Relaxed surfaces of NaCa3Mn8Si8 (P4/mmm)

Miller indices refer to the conventional cell with roughly a = 5.6 Å, c = 10.6 Å. A slab's termination, or an adsorbate's site, needn't be the most stable one. Unless it was free, the lattice is the bulk crystal's, which may come from another functional.

A (001) slab (6 Ca, 16 Mn, 2 Na and 16 Si atoms), relaxed in r2SCAN:
40
Lattice="5.8032 0 0 0 11.6064 0 0 0 25.4632" pbc="T T F"
Na 0 0.077 7.7
Ca 2.902 8.659 7.762
Si 0 8.704 8.72
Si 2.902 11.559 8.767
Si 2.902 5.833 8.921
Si 0 2.908 9.021
Mn 1.498 1.4 10.117
Mn 4.306 1.4 10.117
Mn 1.466 4.385 10.147
Mn 4.337 4.385 10.147
Mn 1.401 7.287 10.144
Mn 4.402 7.287 10.144
Mn 1.434 10.136 10.138
Mn 4.369 10.136 10.137
Si 2.902 2.897 11.496
Si 0 5.811 11.529
Si 2.902 8.703 11.537
Si 0 11.598 11.515
Ca 2.902 0 12.743
Ca 0 2.898 12.683
Ca 2.902 5.803 12.72
Ca 0 8.701 12.78
Si 0 0.008 13.934
Si 2.902 2.9 13.926
Si 0 5.794 13.948
Si 2.902 8.7 13.967
Mn 1.401 1.484 15.319
Mn 4.402 1.484 15.319
Mn 1.434 4.333 15.326
Mn 4.369 4.333 15.326
Mn 1.498 7.203 15.346
Mn 4.306 7.203 15.346
Mn 1.466 10.188 15.317
Mn 4.337 10.188 15.317
Si 0 8.712 16.442
Si 2.902 0.03 16.542
Si 0 2.901 16.743
Si 2.902 5.756 16.696
Ca 2.902 2.855 17.701
Na 0 5.88 17.763

A (001) slab (3 Ca, 8 Mn, 1 Na and 8 Si atoms), relaxed in r2SCAN with the first 10 atoms held:
20
Lattice="5.8032 0 0 0 5.8032 0 0 0 24.2577" pbc="T T F"
Mn 1.449 1.449 10.114
Mn 4.354 1.449 10.114
Mn 1.449 4.354 10.114
Mn 4.354 4.354 10.114
Si 0 0 11.525
Si 2.902 2.902 11.523
Ca 2.902 0 12.732
Ca 0 2.902 12.732
Si 0 0 13.939
Si 2.902 2.902 13.94
Na 0 0 7.645
Ca 2.902 2.902 7.707
Si 2.902 0 8.667
Si 0 2.902 8.667
Mn 1.45 1.45 15.302
Mn 4.353 1.45 15.302
Mn 1.45 4.353 15.302
Mn 4.353 4.353 15.302
Si 2.902 0 16.481
Si 0 2.902 16.481
